Relaxed structures: Fm-3m Au(111) on P2/c InNbO4(010)

10 cells of Au(111) on 3 of InNbO4(010), with [1-21] along [001]; the film is strained by +2.5% and −0.3% in the plane and −1.6% along its normal. The learned potential PET-MAD placed the film on the substrate, for up to three pairs of terminations. DFT then relaxed up to 6 Å on each side of the interface, with the rest of the substrate held and the rest of the film rigid, and the same atoms of each slab alone.

The interface (Au50In24Nb24O96), relaxed in r2SCAN+rVV10:
194
Lattice="0.092 5.1455 0 -14.5475 0 0 0 0 48" pbc="T T F"
O -10.959 0.301 7.26
O -6.109 0.301 7.26
O -1.26 0.301 7.26
O -13.249 2.284 7.262
O -8.399 2.284 7.262
O -3.55 2.284 7.262
In -9.634 3.867 7.846
In -4.785 3.867 7.846
In 0.065 3.867 7.846
Nb -12.105 1.291 8.354
Nb -7.256 1.291 8.354
Nb -2.406 1.291 8.354
O -11.014 2.829 8.918
O -6.165 2.829 8.918
O -1.316 2.829 8.918
O -13.097 4.896 8.918
O -8.247 4.896 8.918
O -3.398 4.896 8.918
O -11.061 0.286 10.058
O -6.212 0.286 10.058
O -1.363 0.286 10.058
O -13.138 2.29 10.058
O -8.289 2.29 10.058
O -3.44 2.29 10.058
Nb -12.053 3.861 10.547
Nb -7.204 3.861 10.547
Nb -2.355 3.861 10.547
In -9.675 1.287 11.296
In -4.826 1.287 11.296
In 0.023 1.287 11.296
O -10.809 3.071 11.703
O -5.96 3.071 11.703
O -1.111 3.071 11.703
O -13.301 4.646 11.702
O -8.452 4.646 11.702
O -3.603 4.646 11.702
O -10.857 0.507 13.041
O -6.007 0.507 13.041
O -1.158 0.507 13.041
O -13.343 2.065 13.041
O -8.494 2.065 13.041
O -3.645 2.065 13.041
In -9.629 3.859 13.413
In -4.78 3.859 13.413
In 0.069 3.859 13.413
Nb -12.1 1.286 14.22
Nb -7.251 1.286 14.22
Nb -2.402 1.286 14.22
O -11.026 2.887 14.665
O -6.176 2.887 14.665
O -1.327 2.887 14.665
O -13.082 4.831 14.665
O -8.233 4.831 14.665
O -3.384 4.831 14.665
O -11.072 0.314 15.84
O -6.223 0.314 15.84
O -1.373 0.314 15.84
O -13.128 2.259 15.84
O -8.279 2.259 15.84
O -3.43 2.259 15.84
Nb -12.054 3.859 16.285
Nb -7.205 3.859 16.285
Nb -2.356 3.859 16.285
In -9.675 1.286 17.092
In -4.826 1.286 17.092
In 0.023 1.286 17.092
O -10.811 3.08 17.464
O -5.961 3.08 17.464
O -1.112 3.08 17.464
O -13.297 4.638 17.464
O -8.448 4.638 17.464
O -3.599 4.638 17.464
O -10.857 0.507 18.825
O -6.007 0.507 18.825
O -1.158 0.507 18.825
O -13.343 2.065 18.825
O -8.494 2.065 18.825
O -3.645 2.065 18.825
In -9.629 3.859 19.196
In -4.78 3.859 19.196
In 0.069 3.859 19.196
Nb -12.1 1.286 20.003
Nb -7.251 1.286 20.003
Nb -2.402 1.286 20.003
O -11.026 2.887 20.449
O -6.176 2.887 20.449
O -1.327 2.887 20.449
O -13.082 4.831 20.449
O -8.233 4.831 20.449
O -3.384 4.831 20.449
O -11.072 0.314 21.623
O -6.223 0.314 21.623
O -1.373 0.314 21.623
O -13.128 2.259 21.623
O -8.279 2.259 21.623
O -3.43 2.259 21.623
Nb -12.054 3.859 22.069
Nb -7.205 3.859 22.069
Nb -2.356 3.859 22.069
In -9.675 1.286 22.875
In -4.826 1.286 22.875
In 0.023 1.286 22.875
O -10.811 3.08 23.247
O -5.961 3.08 23.247
O -1.112 3.08 23.247
O -13.297 4.638 23.247
O -8.448 4.638 23.247
O -3.599 4.638 23.247
O -10.86 0.503 24.597
O -6 0.509 24.603
O -1.161 0.504 24.617
O -13.35 2.063 24.605
O -8.491 2.069 24.596
O -3.64 2.068 24.617
In -9.63 3.859 24.964
In -4.778 3.863 24.975
In 0.068 3.855 24.975
Nb -12.102 1.279 25.777
Nb -7.25 1.29 25.775
Nb -2.401 1.286 25.794
O -11.032 2.881 26.196
O -6.178 2.889 26.214
O -1.332 2.886 26.231
O -13.079 4.825 26.216
O -8.223 4.832 26.193
O -3.377 4.831 26.231
O -11.042 0.311 27.4
O -6.208 0.32 27.411
O -1.35 0.316 27.438
O -13.138 2.248 27.413
O -8.304 2.254 27.401
O -3.449 2.253 27.438
Nb -12.031 3.848 27.834
Nb -7.22 3.864 27.831
Nb -2.353 3.857 27.859
In -9.673 1.282 28.648
In -14.504 1.279 28.657
In -4.843 1.287 28.654
O -10.841 3 28.993
O -6.052 3.027 29.019
O -1.174 3.011 29.042
O -13.197 4.686 29.022
O -8.416 4.707 28.987
O -3.534 4.701 29.042
Au -11.104 1.202 31.321
Au -8.229 1.316 31.318
Au -9.616 3.839 31.323
Au -3.804 3.776 31.327
Au -0.892 3.922 31.322
Au -5.307 1.211 31.38
Au -14.043 1.33 31.381
Au -2.402 1.262 31.353
Au -12.543 3.829 31.356
Au -6.701 3.851 31.353
Au -11.079 2.982 33.649
Au -12.566 0.421 33.676
Au -9.665 0.39 33.675
Au -6.77 0.394 33.671
Au -3.843 0.383 33.687
Au -0.938 0.384 33.674
Au -13.982 2.994 33.689
Au -8.161 2.975 33.669
Au -5.243 2.972 33.676
Au -2.341 2.974 33.659
Au -12.526 2.116 35.984
Au -9.617 2.116 35.984
Au -6.707 2.116 35.984
Au -3.798 2.116 35.984
Au -0.888 2.116 35.984
Au -13.935 4.689 35.984
Au -11.025 4.689 35.984
Au -8.116 4.689 35.984
Au -5.206 4.689 35.984
Au -2.297 4.689 35.984
Au -13.99 1.248 38.314
Au -11.08 1.248 38.314
Au -8.171 1.248 38.314
Au -5.261 1.248 38.314
Au -2.352 1.248 38.314
Au -12.489 3.82 38.314
Au -9.579 3.82 38.314
Au -6.67 3.82 38.314
Au -3.76 3.82 38.314
Au -0.851 3.82 38.314
Au -12.544 0.385 40.697
Au -9.635 0.385 40.697
Au -6.725 0.385 40.697
Au -3.816 0.385 40.697
Au -0.906 0.385 40.697
Au -13.953 2.958 40.697
Au -11.043 2.958 40.697
Au -8.134 2.958 40.697
Au -5.224 2.958 40.697
Au -2.315 2.958 40.697

The strained slab of Fm-3m Au(111) alone (Au50), relaxed in r2SCAN+rVV10:
50
Lattice="0.092 5.1455 0 -14.5475 0 0 0 0 23.04" pbc="T T F"
Au -14.031 1.257 6.864
Au -11.122 1.254 6.864
Au -8.212 1.255 6.864
Au -5.303 1.253 6.864
Au -2.393 1.255 6.864
Au -12.53 3.827 6.863
Au -9.621 3.827 6.863
Au -6.712 3.827 6.863
Au -3.802 3.825 6.864
Au -0.892 3.83 6.864
Au -12.577 0.383 9.212
Au -9.667 0.383 9.212
Au -6.758 0.383 9.213
Au -3.848 0.383 9.212
Au -0.938 0.384 9.212
Au -13.985 2.957 9.212
Au -11.076 2.955 9.212
Au -8.166 2.955 9.212
Au -5.257 2.955 9.212
Au -2.347 2.956 9.212
Au -12.53 2.084 11.522
Au -9.62 2.084 11.522
Au -6.711 2.084 11.522
Au -3.801 2.084 11.522
Au -0.892 2.084 11.522
Au -13.938 4.657 11.522
Au -11.029 4.657 11.522
Au -8.119 4.657 11.522
Au -5.21 4.657 11.522
Au -2.3 4.657 11.522
Au -13.993 1.215 13.852
Au -11.084 1.215 13.852
Au -8.174 1.215 13.852
Au -5.265 1.215 13.852
Au -2.355 1.215 13.852
Au -12.492 3.788 13.852
Au -9.583 3.788 13.852
Au -6.673 3.788 13.852
Au -3.764 3.788 13.852
Au -0.854 3.788 13.852
Au -12.548 0.353 16.234
Au -9.638 0.353 16.234
Au -6.729 0.353 16.234
Au -3.819 0.353 16.234
Au -0.91 0.353 16.234
Au -13.957 2.925 16.234
Au -11.047 2.925 16.234
Au -8.138 2.925 16.234
Au -5.228 2.925 16.234
Au -2.319 2.925 16.234
